Relaxed structures from a DFT study of Cr on Mo's site beside O on S's site in free-standing monolayer 2H-MoS2

They can include metastable forms and reference structures, such as a clean host or a free molecule. Learned potentials proposed many of the starting structures, and made any amorphous part.

A slab (CrMo35OS71, charge +1, net moment 3 μB), relaxed in r2SCAN+rVV10:
108
Lattice="19.0338 0 0 -9.5169 16.4837 0 0 0 19" pbc="T T F"
S 0.018 1.767 7.847
S 6.354 1.84 8.031
S 9.522 1.838 8.038
S 12.692 1.835 8.029
S 15.869 1.839 7.987
S 3.185 1.851 7.998
S -1.588 4.547 7.986
S 1.6 4.58 7.971
S 4.776 4.589 8.019
S 7.94 4.583 8.04
S 11.105 4.582 8.04
S 14.272 4.578 8.023
S -3.175 7.316 8.023
S -0.002 7.326 8.004
S 3.177 7.324 8.019
S 6.351 7.33 8.035
S 9.521 7.33 8.044
S 12.689 7.327 8.038
S -4.763 10.074 8.035
S -1.591 10.07 8.026
S 1.582 10.07 8.024
S 4.756 10.068 8.031
S 7.933 10.075 8.035
S 11.1 10.079 8.039
S -6.349 12.834 8.028
S -3.173 12.819 8.031
S -0.005 12.819 8.029
S 3.16 12.813 8.024
S 6.328 12.81 8.024
S 9.519 12.837 8.022
S -4.733 15.564 8
S -1.58 15.57 8.031
S 1.577 15.568 8.029
S 4.733 15.561 8.01
S 7.917 15.56 8.003
S -7.982 15.633 8.06
Cr 18.907 0.043 9.497
Mo -1.508 2.685 9.488
Mo 1.541 2.742 9.489
Mo 0.005 5.47 9.535
Mo 6.34 16.48 9.544
Mo 3.226 0.017 9.554
Mo 6.346 0.002 9.582
Mo 9.518 0.004 9.59
Mo 12.683 0.002 9.579
Mo 11.114 2.748 9.593
Mo 14.303 2.745 9.571
Mo 4.752 2.761 9.574
Mo 7.933 2.751 9.594
Mo -3.157 5.467 9.565
Mo 3.169 5.481 9.562
Mo 6.348 5.498 9.59
Mo 9.523 5.5 9.599
Mo 12.695 5.493 9.591
Mo -4.753 8.238 9.588
Mo -1.587 8.229 9.572
Mo 1.584 8.229 9.571
Mo 4.757 8.238 9.586
Mo 7.931 8.248 9.596
Mo 11.108 8.245 9.597
Mo -6.351 11.001 9.589
Mo -3.173 10.985 9.585
Mo -0.003 10.985 9.582
Mo 3.165 10.984 9.583
Mo 6.344 10.985 9.587
Mo 9.514 11.011 9.589
Mo -1.589 13.737 9.586
Mo 1.582 13.733 9.584
Mo 4.747 13.737 9.575
Mo -7.933 13.759 9.572
Mo -4.763 13.752 9.579
Mo 7.908 13.75 9.566
O 0.04 1.753 10.48
S -8.023 15.69 11.021
S 3.113 1.842 11.092
S 6.333 1.837 11.138
S 9.523 1.834 11.149
S 12.715 1.831 11.136
S 15.944 1.828 11.094
S -1.541 4.493 11.082
S 1.558 4.527 11.092
S 4.748 4.582 11.134
S 14.3 4.567 11.132
S -3.158 7.3 11.13
S 0 7.291 11.113
S 3.161 7.307 11.129
S 6.341 7.329 11.148
S 12.698 7.325 11.149
S -4.759 10.075 11.142
S -1.586 10.059 11.135
S 1.58 10.059 11.134
S 4.752 10.07 11.141
S 7.931 10.084 11.147
S 11.1 10.088 11.145
S -3.178 12.823 11.137
S -0.003 12.815 11.14
S 3.167 12.817 11.139
S 6.336 12.83 11.13
S -6.356 12.851 11.133
S 9.514 12.861 11.129
S -4.758 15.575 11.142
S -1.587 15.569 11.142
S 1.587 15.567 11.141
S 4.762 15.574 11.122
S 7.948 15.62 11.069
S 7.931 4.581 11.151
S 11.113 4.579 11.151
S 9.521 7.333 11.153

A slab (CrMo35OS71, charge +1, net moment 1 μB), relaxed in HSE06:
108
Lattice="18.902 0 0 -9.451 16.3696 0 0 0 19" pbc="T T F"
S 0 1.792 7.855
S 3.147 1.831 7.995
S 6.301 1.825 8.037
S 9.451 1.825 8.046
S 12.601 1.825 8.037
S 15.755 1.831 7.995
S -1.585 4.538 7.99
S 1.586 4.538 7.99
S 4.735 4.549 8.027
S 7.879 4.55 8.046
S 11.023 4.55 8.046
S 14.167 4.549 8.027
S -3.155 7.27 8.029
S 0 7.28 8.011
S 3.155 7.27 8.029
S 6.305 7.276 8.044
S 9.451 7.277 8.05
S 12.597 7.276 8.044
S -4.727 9.999 8.042
S -1.576 10.002 8.034
S 1.576 10.002 8.034
S 4.727 9.999 8.042
S 7.88 10.006 8.045
S 11.022 10.006 8.045
S -6.287 12.727 8.034
S -3.143 12.729 8.036
S 0 12.732 8.038
S 3.143 12.729 8.036
S 6.287 12.727 8.034
S 9.451 12.751 8.035
S -7.893 15.477 8.049
S -4.707 15.458 8.021
S -1.57 15.464 8.038
S 1.57 15.464 8.038
S 4.707 15.458 8.021
S 7.893 15.477 8.049
Cr 0 0.116 9.508
Mo -1.508 2.693 9.489
Mo 1.509 2.693 9.489
Mo 0 5.438 9.536
Mo 3.156 0.009 9.552
Mo 6.301 0.005 9.581
Mo 9.451 0.004 9.59
Mo 12.601 0.005 9.581
Mo 15.746 0.009 9.552
Mo 4.705 2.731 9.572
Mo 7.871 2.732 9.592
Mo 11.031 2.732 9.592
Mo 14.197 2.731 9.571
Mo 3.146 5.438 9.564
Mo 15.756 5.438 9.564
Mo 6.299 5.456 9.59
Mo 9.451 5.458 9.598
Mo 12.603 5.456 9.59
Mo -1.574 8.173 9.573
Mo 1.574 8.173 9.573
Mo 4.723 8.178 9.587
Mo 7.876 8.189 9.596
Mo 11.027 8.189 9.596
Mo 14.179 8.178 9.587
Mo -3.149 10.91 9.586
Mo 0 10.909 9.583
Mo 3.149 10.91 9.586
Mo 6.304 10.914 9.589
Mo 9.451 10.932 9.591
Mo 12.598 10.914 9.589
Mo -4.72 13.645 9.579
Mo -1.574 13.643 9.586
Mo 1.574 13.643 9.586
Mo 4.72 13.645 9.579
Mo -7.852 13.653 9.575
Mo 7.852 13.653 9.575
O 0 1.787 10.506
S -7.923 15.53 11.041
S 7.923 15.53 11.041
S 3.074 1.826 11.091
S 6.279 1.823 11.13
S 9.451 1.822 11.14
S 12.623 1.823 11.129
S 15.828 1.826 11.091
S -1.541 4.484 11.077
S 1.541 4.484 11.077
S 4.709 4.54 11.126
S 7.871 4.547 11.143
S 11.031 4.547 11.143
S 14.193 4.54 11.126
S 0 7.244 11.108
S -3.139 7.253 11.123
S 3.139 7.253 11.123
S 6.296 7.273 11.141
S 9.451 7.278 11.145
S 12.606 7.273 11.141
S -4.723 9.999 11.134
S -1.573 9.99 11.128
S 1.573 9.99 11.128
S 4.723 9.999 11.134
S 7.878 10.013 11.141
S 11.024 10.013 11.141
S -6.292 12.743 11.129
S -3.148 12.732 11.133
S 0 12.729 11.133
S 3.148 12.732 11.133
S 6.292 12.743 11.129
S 9.451 12.771 11.125
S -4.732 15.472 11.12
S -1.578 15.464 11.135
S 1.578 15.464 11.135
S 4.733 15.472 11.12

A slab (CrMo35OS71, net moment 2 μB), relaxed in HSE06:
108
Lattice="18.902 0 0 -9.451 16.3696 0 0 0 19" pbc="T T F"
S -0.01 1.771 7.858
S 3.141 1.826 7.996
S 6.297 1.824 8.034
S 9.446 1.825 8.044
S 12.593 1.827 8.037
S 15.745 1.837 8.01
S 1.58 4.523 7.992
S 4.727 4.547 8.028
S -1.587 4.552 7.983
S 7.873 4.551 8.045
S 11.018 4.552 8.046
S 14.161 4.556 8.025
S -3.155 7.276 8.026
S 0.003 7.278 8.012
S 3.153 7.267 8.03
S 6.301 7.277 8.043
S 9.447 7.28 8.048
S 12.594 7.28 8.042
S -4.723 9.999 8.037
S -1.572 10.001 8.031
S 1.58 10.001 8.033
S 4.729 10.003 8.04
S 7.876 10.01 8.044
S 11.025 10.007 8.041
S -6.284 12.721 8.027
S -3.138 12.725 8.031
S 0.004 12.729 8.035
S 3.149 12.728 8.037
S 6.305 12.743 8.031
S 9.453 12.744 8.024
S -7.848 15.443 7.999
S -4.698 15.451 8.014
S -1.567 15.46 8.035
S 1.569 15.462 8.038
S 4.698 15.452 8.01
S 7.919 15.518 8.061
Cr 0.136 0.036 9.493
Mo 3.166 0 9.542
Mo -1.525 2.728 9.494
Mo 1.494 2.676 9.491
Mo -0.001 5.437 9.537
Mo 6.304 0.001 9.576
Mo 9.449 0.002 9.588
Mo 12.598 0.003 9.58
Mo 15.7 0.011 9.554
Mo 4.702 2.728 9.569
Mo 7.866 2.731 9.59
Mo 11.023 2.732 9.591
Mo 14.184 2.741 9.572
Mo 3.138 5.435 9.566
Mo 15.752 5.447 9.562
Mo 6.293 5.456 9.588
Mo 9.446 5.461 9.596
Mo 12.599 5.461 9.588
Mo -4.723 8.182 9.584
Mo -1.572 8.175 9.571
Mo 1.575 8.174 9.572
Mo 4.721 8.18 9.586
Mo 7.873 8.191 9.593
Mo 11.023 8.191 9.593
Mo -6.296 10.912 9.584
Mo -3.145 10.908 9.582
Mo 0.004 10.907 9.581
Mo 3.152 10.909 9.584
Mo 6.302 10.924 9.586
Mo 9.453 10.929 9.585
Mo -7.859 13.646 9.563
Mo -4.714 13.639 9.573
Mo -1.57 13.639 9.582
Mo 1.576 13.641 9.584
Mo 4.727 13.649 9.577
Mo 7.882 13.663 9.568
O -0.038 1.765 10.486
S 7.963 15.572 11.017
S 3.071 1.814 11.084
S 6.275 1.819 11.126
S 9.445 1.821 11.137
S 12.613 1.824 11.128
S 15.811 1.828 11.083
S -1.547 4.504 11.085
S 1.535 4.471 11.081
S 4.703 4.536 11.124
S 7.865 4.548 11.14
S 11.026 4.55 11.139
S 14.187 4.55 11.125
S 0.002 7.245 11.106
S -3.14 7.259 11.12
S 3.137 7.251 11.122
S 6.293 7.275 11.138
S 9.447 7.282 11.142
S 12.603 7.279 11.136
S -4.72 10.001 11.132
S -1.57 9.991 11.125
S 1.576 9.991 11.126
S 4.726 10.004 11.132
S 7.877 10.019 11.135
S 11.026 10.016 11.136
S -6.294 12.742 11.122
S -3.146 12.729 11.128
S 0.003 12.727 11.13
S 3.155 12.732 11.128
S 6.314 12.76 11.125
S 9.457 12.768 11.12
S -7.879 15.506 11.07
S -4.728 15.465 11.113
S -1.578 15.46 11.13
S 1.575 15.461 11.132
S 4.723 15.463 11.13

A slab (CrMo35OS71, charge +2), relaxed in HSE06:
108
Lattice="18.902 0 0 -9.451 16.3696 0 0 0 19" pbc="T T F"
S 0 1.755 7.863
S 3.146 1.828 7.985
S 6.296 1.82 8.029
S 9.451 1.825 8.038
S 12.607 1.821 8.03
S 15.756 1.827 7.986
S -1.575 4.519 7.992
S 1.575 4.519 7.991
S 7.88 4.548 8.041
S 11.023 4.548 8.041
S 4.731 4.551 8.024
S 14.171 4.551 8.024
S -3.154 7.265 8.031
S 0 7.276 8.013
S 3.154 7.266 8.03
S 6.301 7.275 8.04
S 9.451 7.28 8.046
S 12.601 7.276 8.04
S -4.732 10.008 8.039
S -1.575 10.002 8.031
S 1.575 10.002 8.031
S 4.731 10.008 8.039
S 7.88 10.004 8.041
S 11.022 10.004 8.041
S -6.31 12.743 8.028
S -3.156 12.731 8.032
S 0 12.736 8.032
S 3.156 12.732 8.032
S 6.31 12.743 8.028
S 9.451 12.739 8.021
S -7.953 15.502 8.036
S -4.734 15.463 8.011
S -1.574 15.461 8.031
S 1.575 15.461 8.032
S 4.733 15.463 8.012
S 7.953 15.503 8.036
Mo 3.114 0.009 9.536
Mo 15.787 0.009 9.537
Cr 0 0.113 9.479
Mo -1.507 2.659 9.486
Mo 1.508 2.66 9.485
Mo 0.001 5.437 9.538
Mo 9.451 0.009 9.58
Mo 4.704 2.736 9.561
Mo 7.864 2.725 9.583
Mo 11.038 2.724 9.583
Mo 14.198 2.736 9.562
Mo -3.131 5.426 9.561
Mo 3.131 5.426 9.56
Mo 6.301 5.451 9.583
Mo 9.451 5.463 9.591
Mo 12.601 5.451 9.583
Mo -4.723 8.188 9.582
Mo -1.578 8.171 9.569
Mo 1.578 8.17 9.569
Mo 4.724 8.188 9.582
Mo 7.869 8.185 9.59
Mo 11.033 8.184 9.591
Mo -3.147 10.91 9.579
Mo 0 10.918 9.577
Mo 3.147 10.91 9.579
Mo 6.315 10.922 9.582
Mo 9.451 10.934 9.584
Mo 12.587 10.922 9.582
Mo -1.585 13.64 9.577
Mo 1.584 13.64 9.577
Mo -7.887 13.667 9.562
Mo -4.737 13.661 9.569
Mo 4.737 13.661 9.57
Mo 7.887 13.667 9.562
Mo -3.158 16.367 9.57
Mo 3.158 16.368 9.571
O -0.001 1.759 10.496
S -7.985 15.569 11.02
S 7.986 15.57 11.02
S 3.079 1.819 11.079
S 6.274 1.816 11.116
S 9.451 1.821 11.128
S 12.629 1.817 11.117
S 15.824 1.818 11.08
S -1.535 4.466 11.073
S 1.536 4.466 11.073
S 4.706 4.538 11.116
S 7.871 4.543 11.133
S 11.031 4.543 11.133
S 14.195 4.538 11.117
S -3.14 7.249 11.114
S 0 7.246 11.104
S 3.14 7.25 11.113
S 6.292 7.272 11.133
S 9.451 7.28 11.137
S 12.61 7.272 11.133
S -4.728 10.01 11.126
S -1.572 9.994 11.12
S 1.572 9.993 11.12
S 4.727 10.01 11.126
S 7.879 10.014 11.132
S 11.024 10.013 11.132
S -3.162 12.737 11.12
S 0 12.735 11.122
S 3.162 12.737 11.12
S -6.316 12.763 11.116
S 6.317 12.763 11.117
S 9.451 12.766 11.12
S -4.761 15.479 11.105
S -1.583 15.463 11.121
S 1.583 15.463 11.121
S 4.76 15.479 11.106

A slab (CrMo35OS71, charge -1, net moment 1 μB), relaxed in r2SCAN+rVV10:
108
Lattice="19.0338 0 0 -9.5169 16.4837 0 0 0 19" pbc="T T F"
S 0 1.849 7.839
S 3.155 1.839 7.986
S 6.333 1.83 8.033
S 9.517 1.829 8.043
S 12.701 1.829 8.033
S 15.879 1.839 7.986
S -1.595 4.589 7.983
S 1.596 4.589 7.983
S 4.759 4.579 8.026
S 7.93 4.572 8.047
S 11.104 4.572 8.047
S 14.275 4.579 8.026
S -3.174 7.328 8.03
S 0 7.342 8.012
S 3.174 7.328 8.03
S 6.343 7.319 8.047
S 12.69 7.32 8.047
S -4.76 10.07 8.042
S -1.588 10.078 8.035
S 1.588 10.078 8.035
S 4.76 10.07 8.042
S 7.926 10.057 8.05
S 11.107 10.058 8.05
S -6.356 12.814 8.024
S -3.179 12.82 8.038
S 0 12.823 8.037
S 3.179 12.82 8.038
S 6.356 12.814 8.024
S 9.517 12.78 8.026
S -8.03 15.586 8.045
S -4.781 15.561 8.014
S -1.593 15.568 8.037
S 1.593 15.568 8.037
S 4.781 15.561 8.014
S 8.03 15.585 8.045
S 9.517 7.317 8.054
Mo 3.133 0.009 9.542
Mo 15.901 0.008 9.542
Cr 0 0.217 9.475
Mo -1.509 2.731 9.487
Mo 1.51 2.731 9.488
Mo 0 5.49 9.543
Mo 4.727 2.746 9.572
Mo 7.921 2.738 9.596
Mo 11.113 2.738 9.596
Mo 14.307 2.746 9.572
Mo -3.163 5.484 9.572
Mo 3.163 5.484 9.573
Mo 6.336 5.484 9.597
Mo 9.517 5.483 9.606
Mo 12.698 5.484 9.597
Mo -4.753 8.236 9.597
Mo -1.584 8.239 9.582
Mo 1.584 8.239 9.582
Mo 4.753 8.236 9.597
Mo 7.926 8.23 9.607
Mo 11.107 8.23 9.607
Mo -6.341 10.991 9.598
Mo -3.174 10.988 9.594
Mo 0 10.99 9.591
Mo 3.174 10.988 9.594
Mo 6.34 10.991 9.598
Mo 9.517 10.971 9.601
Mo -4.779 13.74 9.583
Mo -1.591 13.737 9.591
Mo 1.591 13.737 9.591
Mo 4.779 13.739 9.582
Mo 7.958 13.695 9.577
Mo 11.076 13.696 9.577
Mo -3.197 16.48 9.582
Mo 0 16.481 9.593
Mo 3.197 16.48 9.582
O 0 1.858 10.542
S -8.07 15.664 11.024
S 8.069 15.664 11.024
S 3.077 1.831 11.092
S 6.308 1.825 11.137
S 9.517 1.824 11.149
S 12.726 1.825 11.136
S 15.957 1.831 11.091
S -1.549 4.525 11.096
S 1.549 4.525 11.096
S 4.732 4.563 11.138
S 14.302 4.563 11.138
S -3.158 7.308 11.14
S 0 7.304 11.125
S 3.158 7.308 11.14
S -1.585 10.068 11.144
S 1.585 10.068 11.144
S -6.361 12.837 11.15
S -3.185 12.828 11.141
S 0 12.823 11.145
S 3.185 12.828 11.141
S 6.361 12.836 11.15
S -4.815 15.581 11.122
S -1.603 15.57 11.141
S 1.603 15.57 11.141
S 4.815 15.581 11.122
S 7.921 4.565 11.155
S 11.113 4.565 11.155
S 6.333 7.314 11.156
S 9.517 7.315 11.161
S 12.701 7.314 11.156
S -4.755 10.072 11.153
S 4.755 10.072 11.153
S 7.923 10.066 11.157
S 11.111 10.066 11.157
S 9.517 12.807 11.151

A slab (CrMo35OS71, charge -1, net moment 3 μB), relaxed in r2SCAN+rVV10:
108
Lattice="19.0338 0 0 -9.5169 16.4837 0 0 0 19" pbc="T T F"
S 0.006 1.85 7.83
S 6.347 1.834 8.047
S 12.695 1.833 8.046
S 15.873 1.84 7.999
S 3.177 1.856 7.996
S -1.594 4.583 7.993
S 1.602 4.589 7.992
S 4.769 4.587 8.037
S 14.274 4.581 8.037
S -3.174 7.328 8.038
S 0 7.342 8.019
S 3.175 7.331 8.035
S -1.588 10.078 8.042
S 1.584 10.078 8.042
S -6.335 12.82 8.037
S -3.169 12.821 8.047
S -0.003 12.822 8.046
S 3.161 12.817 8.045
S 6.319 12.802 8.032
S 9.514 12.822 8.05
S -4.749 15.565 8.02
S -1.583 15.569 8.046
S 1.58 15.568 8.046
S 4.74 15.559 8.021
S 7.945 15.558 8.048
S 9.52 1.834 8.056
S 7.935 4.58 8.058
S 11.105 4.579 8.058
S 6.348 7.328 8.055
S 9.519 7.326 8.063
S 12.69 7.326 8.056
S -4.758 10.072 8.052
S 4.753 10.068 8.05
S 7.931 10.071 8.058
S 11.105 10.072 8.058
S -8.004 15.608 8.082
Cr -0.084 0.2 9.498
Mo -1.511 2.728 9.495
Mo 1.551 2.738 9.498
Mo 0.002 5.491 9.548
Mo 3.193 0.032 9.556
Mo 9.517 0 9.606
Mo 15.849 0.004 9.554
Mo 7.928 2.747 9.609
Mo 11.113 2.746 9.608
Mo 14.303 2.748 9.583
Mo 4.742 2.754 9.585
Mo -3.16 5.486 9.58
Mo 3.165 5.493 9.579
Mo 6.343 5.495 9.606
Mo 9.52 5.493 9.616
Mo 12.698 5.492 9.607
Mo -4.752 8.238 9.606
Mo -1.584 8.24 9.59
Mo 1.584 8.24 9.589
Mo 4.752 8.238 9.605
Mo 7.93 8.243 9.615
Mo 11.108 8.243 9.615
Mo -6.34 10.994 9.608
Mo -3.17 10.99 9.603
Mo -0.002 10.989 9.6
Mo 3.166 10.987 9.603
Mo 6.334 10.985 9.607
Mo 9.518 10.993 9.61
Mo -7.912 13.722 9.592
Mo -4.759 13.744 9.595
Mo -1.586 13.738 9.602
Mo 1.581 13.737 9.602
Mo 4.751 13.736 9.593
Mo 7.897 13.696 9.588
Mo -3.176 16.479 9.595
Mo 3.174 16.479 9.595
O 0.013 1.852 10.532
S 7.989 15.628 11.042
S -8.043 15.672 11.017
S 3.098 1.847 11.107
S 6.322 1.83 11.149
S 12.72 1.829 11.148
S 15.952 1.833 11.1
S -1.546 4.521 11.099
S 1.557 4.531 11.099
S 4.739 4.576 11.145
S 14.302 4.568 11.146
S -3.156 7.308 11.148
S 0 7.303 11.131
S 3.157 7.312 11.149
S 9.513 12.844 11.147
S -4.782 15.584 11.143
S 4.775 15.577 11.14
S 9.52 1.831 11.162
S 7.926 4.576 11.166
S 11.114 4.574 11.166
S 6.338 7.324 11.164
S 9.519 7.327 11.17
S 12.7 7.322 11.165
S -4.752 10.073 11.16
S -1.584 10.066 11.154
S 1.581 10.065 11.153
S 4.748 10.068 11.161
S 7.927 10.079 11.165
S 11.108 10.08 11.166
S -6.338 12.837 11.161
S -3.175 12.826 11.154
S -0.003 12.819 11.158
S 3.168 12.822 11.155
S 6.325 12.822 11.161
S -1.593 15.57 11.158
S 1.59 15.569 11.157

A slab (CrMo35OS71, charge -2, net moment 2 μB), relaxed in r2SCAN+rVV10:
108
Lattice="19.0338 0 0 -9.5169 16.4837 0 0 0 19" pbc="T T F"
S 0.002 1.855 7.831
S 3.166 1.847 7.999
S 6.339 1.83 8.047
S 12.695 1.83 8.044
S 15.871 1.843 7.997
S -1.594 4.586 7.996
S 1.596 4.586 7.998
S 4.76 4.585 8.04
S 14.275 4.584 8.037
S -3.173 7.331 8.041
S 0 7.344 8.024
S 3.172 7.331 8.041
S -1.588 10.079 8.045
S 1.585 10.078 8.045
S -6.35 12.822 8.033
S -3.174 12.82 8.048
S -0.002 12.821 8.046
S 3.17 12.818 8.046
S 6.345 12.817 8.03
S 9.517 12.799 8.035
S -4.757 15.559 8.016
S -1.587 15.566 8.046
S 1.584 15.565 8.045
S 4.754 15.557 8.014
S 7.991 15.587 8.047
S 9.516 1.831 8.055
S 7.929 4.577 8.059
S 11.104 4.577 8.058
S 6.343 7.327 8.058
S 9.517 7.325 8.064
S 12.69 7.327 8.057
S -4.758 10.075 8.052
S 4.756 10.073 8.051
S 7.926 10.068 8.058
S 11.108 10.069 8.059
S -8.009 15.602 8.059
Mo 15.852 0.008 9.548
Cr -0.025 0.197 9.48
Mo -1.52 2.729 9.496
Mo 1.529 2.731 9.5
Mo 3.184 0.016 9.552
Mo 7.923 2.743 9.607
Mo 11.111 2.742 9.606
Mo 14.302 2.748 9.58
Mo 4.734 2.75 9.584
Mo -3.16 5.489 9.582
Mo 0 5.493 9.554
Mo 3.16 5.492 9.584
Mo 6.337 5.493 9.608
Mo 9.517 5.491 9.615
Mo 12.697 5.492 9.606
Mo -4.752 8.241 9.607
Mo -1.584 8.242 9.593
Mo 1.583 8.242 9.593
Mo 4.751 8.242 9.607
Mo 7.927 8.24 9.615
Mo 11.107 8.24 9.615
Mo -6.338 10.998 9.606
Mo -3.171 10.99 9.604
Mo -0.001 10.99 9.601
Mo 3.169 10.989 9.603
Mo 6.335 10.997 9.605
Mo 9.517 10.985 9.608
Mo -4.769 13.743 9.593
Mo -1.587 13.736 9.602
Mo 1.585 13.736 9.6
Mo 4.765 13.74 9.589
Mo 7.943 13.701 9.581
Mo 11.086 13.706 9.584
Mo -3.184 16.473 9.593
Mo -0.001 16.48 9.604
Mo 3.182 16.473 9.59
O 0 1.862 10.546
S -8.056 15.678 11.022
S 8.037 15.665 11.03
S 3.089 1.834 11.101
S 6.314 1.825 11.146
S 12.721 1.825 11.143
S 15.947 1.831 11.096
S -1.55 4.522 11.103
S 1.551 4.525 11.105
S 4.733 4.571 11.147
S 14.301 4.568 11.144
S -0.001 7.306 11.135
S -4.793 15.578 11.142
S 4.79 15.576 11.137
S 9.518 1.827 11.159
S 7.922 4.572 11.164
S 11.113 4.571 11.163
S -3.158 7.311 11.15
S 3.157 7.313 11.151
S 6.335 7.323 11.165
S 9.517 7.325 11.169
S 12.699 7.322 11.164
S -4.755 10.077 11.162
S -1.585 10.069 11.155
S 1.583 10.069 11.155
S 4.753 10.077 11.161
S 7.923 10.078 11.163
S 11.11 10.078 11.163
S -6.358 12.844 11.157
S -3.181 12.827 11.152
S -0.001 12.821 11.157
S 3.179 12.826 11.15
S 6.353 12.841 11.155
S 9.515 12.827 11.153
S -1.596 15.568 11.154
S 1.596 15.567 11.153

A slab (CrMo35OS71, charge -2, net moment 4 μB), relaxed in r2SCAN+rVV10:
108
Lattice="19.0338 0 0 -9.5169 16.4837 0 0 0 19" pbc="T T F"
S 0 1.861 7.814
S 3.173 1.849 7.991
S 6.345 1.833 8.044
S 12.688 1.833 8.043
S 15.859 1.849 7.99
S -1.598 4.584 7.989
S 1.598 4.584 7.989
S 4.765 4.587 8.034
S 14.268 4.587 8.034
S -3.171 7.326 8.033
S 0 7.339 8.016
S 3.171 7.326 8.034
S -1.582 10.072 8.039
S 1.582 10.072 8.039
S 4.746 10.063 8.05
S -6.285 12.793 8.007
S -3.151 12.813 8.043
S 0 12.816 8.042
S 3.15 12.813 8.043
S 6.285 12.793 8.007
S -4.739 15.558 8.018
S -1.579 15.566 8.043
S 1.579 15.566 8.043
S 4.739 15.558 8.017
S 9.517 1.836 8.053
S 7.932 4.585 8.055
S 11.101 4.585 8.055
S 6.347 7.334 8.053
S 9.517 7.337 8.062
S 12.687 7.334 8.053
S -4.747 10.063 8.05
S 7.932 10.089 8.057
S 11.102 10.089 8.057
S 9.517 12.875 8.081
S -7.973 15.579 8.069
S 7.975 15.58 8.07
Mo 3.199 0.025 9.549
Mo 15.834 0.026 9.549
Cr 0.001 0.233 9.489
Mo -1.534 2.73 9.491
Mo 1.532 2.73 9.491
Mo 0 5.489 9.545
Mo 9.517 -0.001 9.602
Mo 7.925 2.75 9.604
Mo 4.738 2.753 9.579
Mo 11.109 2.75 9.604
Mo 14.295 2.753 9.578
Mo -3.161 5.49 9.576
Mo 3.16 5.489 9.577
Mo 6.341 5.499 9.603
Mo 9.517 5.5 9.612
Mo 12.693 5.499 9.603
Mo -4.747 8.234 9.603
Mo -1.582 8.236 9.587
Mo 1.582 8.236 9.587
Mo 4.747 8.234 9.603
Mo 7.927 8.254 9.612
Mo 11.106 8.254 9.612
Mo -6.323 10.989 9.605
Mo -3.159 10.983 9.601
Mo 0 10.983 9.598
Mo 3.159 10.983 9.6
Mo 6.323 10.989 9.605
Mo 9.517 11.01 9.608
Mo -7.801 13.704 9.59
Mo -4.737 13.728 9.592
Mo -1.576 13.733 9.599
Mo 1.576 13.733 9.599
Mo 4.737 13.728 9.591
Mo 7.801 13.705 9.59
Mo -3.172 16.475 9.591
Mo 3.172 16.475 9.591
O -0.001 1.87 10.544
S -8.019 15.648 11.017
S 8.02 15.65 11.016
S 3.094 1.84 11.098
S 6.319 1.83 11.142
S 12.715 1.83 11.142
S 15.939 1.841 11.098
S -1.552 4.521 11.095
S 1.551 4.521 11.095
S 4.737 4.573 11.14
S 14.297 4.574 11.14
S -3.154 7.306 11.147
S 0 7.298 11.128
S 3.154 7.306 11.147
S 9.517 12.895 11.112
S -4.774 15.577 11.137
S 4.774 15.577 11.136
S 9.517 1.833 11.156
S 7.923 4.58 11.161
S 11.11 4.58 11.16
S 6.337 7.329 11.161
S 9.517 7.336 11.164
S 12.697 7.329 11.161
S -4.741 10.063 11.158
S -1.579 10.06 11.153
S 1.579 10.06 11.153
S 4.741 10.064 11.158
S 7.929 10.095 11.161
S 11.105 10.095 11.161
S -6.287 12.811 11.186
S -3.156 12.818 11.153
S 0 12.814 11.156
S 3.156 12.819 11.153
S 6.287 12.811 11.186
S -1.589 15.568 11.154
S 1.589 15.568 11.153
